Relaxed structures: Pnma SrRuO3(100) on P63/m Si3N4(10-10)

1 cell of SrRuO3(100) on 2 of Si3N4(10-10), with [001] along [0001]; the film is strained by +4.3% and −3.2% in the plane and −0.6% along its normal. The learned potential PET-MAD placed the film on the substrate, for up to three pairs of terminations. DFT then relaxed up to 6 Å on each side of the interface, with the rest of the substrate held and the rest of the film rigid, and the same atoms of each slab alone.

The interface (48 N, 30 O, 10 Ru, 36 Si and 10 Sr atoms), relaxed in r2SCAN+rVV10:
134
Lattice="5.8054 0 0 0 7.5971 0 0 0 46.08" pbc="T T F"
N 2.179 3.792 6.789
N 5.082 3.792 6.789
N 2.175 6.566 6.907
N 5.078 6.566 6.907
Si 0.724 7.366 6.968
Si 3.627 7.366 6.968
N 0.725 1.39 7.091
N 3.628 1.39 7.091
Si 2.177 2.332 7.495
Si 5.08 2.332 7.495
Si 2.178 5.009 7.863
Si 5.08 5.009 7.863
N 0.726 5.274 8.818
N 3.629 5.274 8.818
N 2.177 2.349 9.252
N 5.08 2.349 9.252
Si 0.726 2.409 10.194
Si 3.629 2.409 10.194
Si 0.724 5.399 10.554
Si 3.627 5.399 10.554
N 2.175 6.233 10.997
N 5.078 6.233 10.997
N 0.725 1.015 11.213
N 3.628 1.015 11.213
N 0.725 3.803 11.219
N 3.628 3.803 11.219
Si 2.177 0.215 11.705
Si 5.08 0.215 11.705
Si 0.726 3.583 12.941
Si 3.628 3.583 12.941
N 2.177 0 13.42
N 5.08 0 13.42
N 2.177 2.776 13.441
N 5.08 2.776 13.441
N 0.726 5.169 13.641
N 3.628 5.169 13.641
Si 2.177 6.005 14.091
Si 5.08 6.005 14.091
Si 2.177 1.377 14.463
Si 5.08 1.377 14.463
N 0.726 1.406 15.412
N 3.628 1.406 15.412
N 2.177 6.191 15.814
N 5.08 6.191 15.814
Si 0.726 6.22 16.762
Si 3.628 6.22 16.762
Si 0.726 1.592 17.135
Si 3.628 1.592 17.135
N 2.177 2.428 17.584
N 5.08 2.428 17.584
N 0.726 0 17.806
N 3.628 0 17.806
N 0.726 4.821 17.785
N 3.628 4.821 17.785
Si 2.177 4.014 18.285
Si 5.08 4.014 18.285
Si 0.726 7.382 19.52
Si 3.628 7.382 19.52
N 2.178 3.79 19.988
N 5.078 3.791 19.993
N 2.176 6.569 20.004
N 5.08 6.57 20.009
N 0.726 1.364 20.228
N 3.627 1.364 20.249
Si 2.168 2.209 20.69
Si 5.088 2.206 20.69
Si 2.163 5.168 21.024
Si 5.087 5.168 21.032
N 0.725 5.197 21.975
N 3.62 5.196 21.96
N 5.102 2.428 22.405
N 2.141 2.459 22.402
Si 3.619 2.466 23.294
Si 0.721 2.543 23.442
Si 0.754 5.317 23.722
Si 3.623 5.445 23.658
N 5.102 6.212 24.086
N 2.169 6.273 24.087
N 3.56 1.037 24.201
N 3.707 3.864 24.335
N 0.642 1.066 24.448
N 0.811 3.833 24.517
Si 4.968 0.199 24.673
Si 2.135 0.238 24.815
O 4.128 3.834 25.686
O 4.613 7.561 26.256
Ru 2.691 3.822 27.002
Ru 2.704 0.005 27.109
Sr 5.543 2.068 27.086
O 2.35 5.706 27.056
O 2.962 1.908 27.2
Sr 5.625 5.611 27.186
O 1.061 0.211 28.221
O 1.134 3.621 28.351
O 4.122 4.036 28.476
O 4.037 7.325 28.795
Sr 2.742 1.892 29.739
O 5.265 1.882 29.817
Ru 5.641 3.783 29.828
O 0.204 5.683 29.835
Ru 5.628 7.569 29.822
Sr 2.712 5.632 29.916
O 1.469 0.203 31.031
O 1.362 3.528 31.074
O 4.27 4.005 31.303
O 4.383 7.358 31.413
Sr 5.657 1.865 32.448
O 3.055 1.865 32.591
Ru 2.735 3.765 32.571
O 2.414 5.664 32.551
Ru 2.735 7.563 32.571
Sr 5.618 5.664 32.694
O 1.115 0.184 33.785
O 1.115 3.547 33.785
O 4.018 3.983 34.107
O 4.018 7.345 34.107
Sr 2.716 1.865 35.198
O 5.317 1.865 35.341
Ru 5.638 3.765 35.321
O 0.153 5.664 35.301
Ru 5.638 7.563 35.321
Sr 2.754 5.664 35.444
O 1.452 0.184 36.535
O 1.452 3.547 36.535
O 4.355 3.983 36.856
O 4.355 7.345 36.856
Sr 5.657 1.865 37.948
O 3.055 1.865 38.09
Ru 2.735 3.765 38.07
O 2.414 5.664 38.05
Ru 2.735 7.563 38.07
Sr 5.618 5.664 38.193
O 1.115 0.184 39.284
O 1.115 3.547 39.284

The strained slab of Pnma SrRuO3(100) alone (30 O, 10 Ru and 10 Sr atoms), relaxed in r2SCAN+rVV10:
50
Lattice="5.8054 0 0 0 7.5971 0 0 0 26.88" pbc="T T F"
O 4.103 3.894 6.839
O 4.104 7.427 6.838
Sr 5.247 1.862 7.88
Ru 2.595 3.795 7.861
O 2.095 5.66 7.876
Ru 2.595 7.526 7.861
O 2.724 1.862 7.987
Sr 5.387 5.66 8.042
O 0.89 0.182 9.108
O 0.89 3.542 9.108
O 3.956 3.982 9.556
O 3.956 7.339 9.556
Sr 2.558 1.862 10.534
O 5.11 1.862 10.746
Ru 5.495 3.768 10.707
O 0.081 5.66 10.712
Ru 5.495 7.552 10.707
Sr 2.573 5.66 10.794
O 1.31 0.194 11.919
O 1.31 3.53 11.919
O 4.22 4.004 12.251
O 4.22 7.317 12.251
Sr 5.561 1.862 13.317
Ru 2.639 3.761 13.44
O 2.318 5.66 13.42
Ru 2.639 7.56 13.44
O 2.959 1.862 13.46
Sr 5.522 5.66 13.563
O 1.019 0.181 14.654
O 1.019 3.543 14.654
O 3.921 3.979 14.976
O 3.921 7.342 14.976
Sr 2.62 1.862 16.067
O 5.221 1.862 16.21
Ru 5.541 3.761 16.19
O 0.057 5.66 16.169
Ru 5.541 7.56 16.19
Sr 2.658 5.66 16.312
O 1.356 0.181 17.404
O 1.356 3.543 17.404
O 4.259 3.979 17.725
O 4.259 7.342 17.725
Sr 5.561 1.862 18.816
Ru 2.639 3.761 18.939
O 2.318 5.66 18.919
Ru 2.639 7.56 18.939
O 2.959 1.862 18.959
Sr 5.522 5.66 19.062
O 1.019 0.181 20.153
O 1.019 3.543 20.153

The interface (48 N, 30 O, 10 Ru, 36 Si and 10 Sr atoms), relaxed in r2SCAN+rVV10:
134
Lattice="5.8054 0 0 0 7.5971 0 0 0 48" pbc="T T F"
N 2.179 3.792 7.305
N 5.082 3.792 7.305
N 2.175 6.566 7.423
N 5.078 6.566 7.423
Si 0.724 7.366 7.484
Si 3.627 7.366 7.484
N 0.725 1.39 7.606
N 3.628 1.39 7.606
Si 2.177 2.332 8.011
Si 5.08 2.332 8.011
Si 2.178 5.009 8.379
Si 5.08 5.009 8.379
N 0.726 5.274 9.334
N 3.629 5.274 9.334
N 2.177 2.349 9.768
N 5.08 2.349 9.768
Si 0.726 2.409 10.71
Si 3.629 2.409 10.71
Si 0.724 5.399 11.07
Si 3.627 5.399 11.07
N 2.175 6.233 11.513
N 5.078 6.233 11.513
N 0.725 1.015 11.729
N 3.628 1.015 11.729
N 0.725 3.803 11.735
N 3.628 3.803 11.735
Si 2.177 0.215 12.221
Si 5.08 0.215 12.221
Si 0.726 3.583 13.457
Si 3.628 3.583 13.457
N 2.177 0 13.936
N 5.08 0 13.936
N 2.177 2.776 13.956
N 5.08 2.776 13.956
N 0.726 5.169 14.157
N 3.628 5.169 14.157
Si 2.177 6.005 14.607
Si 5.08 6.005 14.607
Si 2.177 1.377 14.979
Si 5.08 1.377 14.979
N 0.726 1.406 15.928
N 3.628 1.406 15.928
N 2.177 6.191 16.33
N 5.08 6.191 16.33
Si 0.726 6.22 17.278
Si 3.628 6.22 17.278
Si 0.726 1.592 17.651
Si 3.628 1.592 17.651
N 2.177 2.428 18.1
N 5.08 2.428 18.1
N 0.726 0 18.322
N 3.628 0 18.322
N 0.726 4.821 18.301
N 3.628 4.821 18.301
Si 2.177 4.014 18.801
Si 5.08 4.014 18.801
Si 0.726 7.382 20.036
Si 3.628 7.382 20.036
N 2.18 3.789 20.508
N 5.076 3.789 20.507
N 2.177 6.572 20.523
N 5.078 6.571 20.522
N 0.726 1.363 20.769
N 3.629 1.363 20.752
Si 2.182 2.208 21.209
Si 5.075 2.209 21.207
Si 2.172 5.171 21.543
Si 5.085 5.171 21.542
N 0.725 5.189 22.471
N 3.628 5.194 22.486
N 2.192 2.436 22.934
N 5.069 2.449 22.932
Si 0.726 2.544 23.886
Si 3.631 2.596 23.909
Si 0.73 5.3 24.217
Si 3.614 5.421 24.205
N 5.105 6.226 24.564
N 2.144 6.255 24.556
N 3.647 1.061 24.773
N 0.729 1.052 24.888
N 0.731 3.808 24.953
N 3.607 3.92 25.018
Si 2.184 0.203 25.201
Si 5.091 0.183 25.174
Ru 3.631 0.56 26.909
Ru 3.802 4.288 27.025
O 3.526 6.191 27.053
O 4.158 2.414 27.208
Sr 0.872 2.533 27.235
O 5.391 4.543 28.251
O 5.481 0.371 28.387
O 2.502 4.062 28.489
O 2.487 0.776 28.642
Sr 3.817 6.255 29.616
Ru 0.927 0.516 29.738
Ru 0.894 4.379 29.734
O 0.589 2.456 29.839
Sr 3.857 2.433 29.861
O 1.311 6.238 29.885
O 5.133 0.301 31.039
O 5.133 4.594 31.003
O 2.272 0.757 31.328
O 2.284 4.115 31.268
Sr 0.918 6.237 32.389
Ru 3.839 0.539 32.512
O 4.16 2.438 32.492
Ru 3.839 4.337 32.512
O 3.519 6.237 32.532
Sr 0.956 2.438 32.635
O 5.46 0.321 33.726
O 5.46 4.555 33.726
O 2.557 0.757 34.048
O 2.557 4.119 34.048
Sr 3.859 6.237 35.139
O 0.616 2.438 35.242
Ru 0.937 0.539 35.262
Ru 0.937 4.337 35.262
O 1.257 6.237 35.282
Sr 3.82 2.438 35.385
O 5.122 0.321 36.476
O 5.122 4.555 36.476
O 2.22 0.757 36.797
O 2.22 4.119 36.797
Sr 0.918 6.237 37.889
Ru 3.839 0.539 38.011
O 4.16 2.438 37.991
Ru 3.839 4.337 38.011
O 3.519 6.237 38.031
Sr 0.956 2.438 38.134
O 5.46 0.321 39.225
O 5.46 4.555 39.225
O 2.557 0.757 39.547
O 2.557 4.119 39.547
Sr 3.859 6.237 40.638

The strained slab of Pnma SrRuO3(100) alone (30 O, 10 Ru and 10 Sr atoms), relaxed in r2SCAN+rVV10:
50
Lattice="5.8054 0 0 0 7.5971 0 0 0 26.88" pbc="T T F"
Sr 0.731 2.104 6.764
O 4.134 2.103 6.863
O 3.426 5.902 6.941
Ru 3.804 0.143 7.107
Ru 3.804 4.064 7.107
O 5.546 4.272 7.691
O 5.546 7.531 7.691
O 2.206 0.593 7.949
O 2.206 3.614 7.95
Ru 0.831 0.188 9.321
O 0.405 2.103 9.317
Ru 0.831 4.02 9.322
O 1.203 5.902 9.465
Sr 3.649 5.902 9.53
Sr 3.683 2.104 9.578
O 5.03 4.222 10.601
O 5.03 7.583 10.601
O 2.184 0.445 10.876
O 2.184 3.762 10.876
Sr 0.818 5.902 12.014
Ru 3.739 0.204 12.137
O 4.06 2.104 12.117
Ru 3.739 4.003 12.137
O 3.419 5.902 12.157
Sr 0.856 2.104 12.259
O 5.359 4.221 13.351
O 5.359 7.583 13.351
O 2.457 0.422 13.672
O 2.457 3.785 13.672
Sr 3.759 5.902 14.763
Ru 0.837 0.204 14.886
O 0.516 2.104 14.866
Ru 0.837 4.003 14.886
O 1.157 5.902 14.906
Sr 3.72 2.104 15.009
O 5.022 4.221 16.1
O 5.022 7.583 16.1
O 2.119 0.422 16.422
O 2.119 3.785 16.422
Sr 0.818 5.902 17.513
Ru 3.739 0.204 17.636
O 4.06 2.104 17.616
Ru 3.739 4.003 17.636
O 3.419 5.902 17.656
Sr 0.856 2.104 17.759
O 5.359 4.221 18.85
O 5.359 7.583 18.85
O 2.457 0.422 19.171
O 2.457 3.785 19.171
Sr 3.759 5.902 20.263

The strained slab of Pnma SrRuO3(100) alone (30 O, 10 Ru and 10 Sr atoms), relaxed in r2SCAN+rVV10:
50
Lattice="5.8054 0 0 0 7.5971 0 0 0 28" pbc="T T F"
O 1.642 3.669 7.329
O 4.88 7.441 7.417
Ru 3.109 3.795 8.409
Ru 3.37 7.585 8.443
Sr 0.273 1.928 8.499
O 3.572 1.92 8.461
O 2.913 5.718 8.516
Sr 0.41 5.703 8.576
O 1.639 0.216 9.667
O 4.771 3.984 9.765
O 1.782 3.554 9.985
O 4.623 7.369 10.12
Sr 3.269 1.871 11.159
O 0.739 5.672 11.247
O 5.782 1.873 11.285
Ru 0.354 3.772 11.273
Sr 3.259 5.625 11.286
Ru 0.371 7.564 11.277
O 1.973 0.189 12.482
O 1.851 3.501 12.581
O 4.733 3.999 12.691
O 4.874 7.319 12.796
Sr 0.368 1.849 13.877
O 3.572 1.849 14.02
Ru 3.251 3.748 14
O 2.93 5.648 13.98
Ru 3.251 7.547 14
Sr 0.329 5.648 14.123
O 1.631 0.168 15.214
O 1.631 3.53 15.214
O 4.534 3.966 15.536
O 4.534 7.329 15.536
Sr 3.232 1.849 16.627
Ru 0.348 3.748 16.75
O 0.669 5.648 16.73
Ru 0.348 7.547 16.75
O 0.028 1.849 16.77
Sr 3.27 5.648 16.872
O 1.968 0.168 17.963
O 1.968 3.53 17.963
O 4.871 3.966 18.285
O 4.871 7.329 18.285
Sr 0.368 1.849 19.376
O 3.572 1.849 19.519
Ru 3.251 3.748 19.499
O 2.93 5.648 19.479
Ru 3.251 7.547 19.499
Sr 0.329 5.648 19.622
O 1.631 0.168 20.713
O 4.534 3.966 21.035
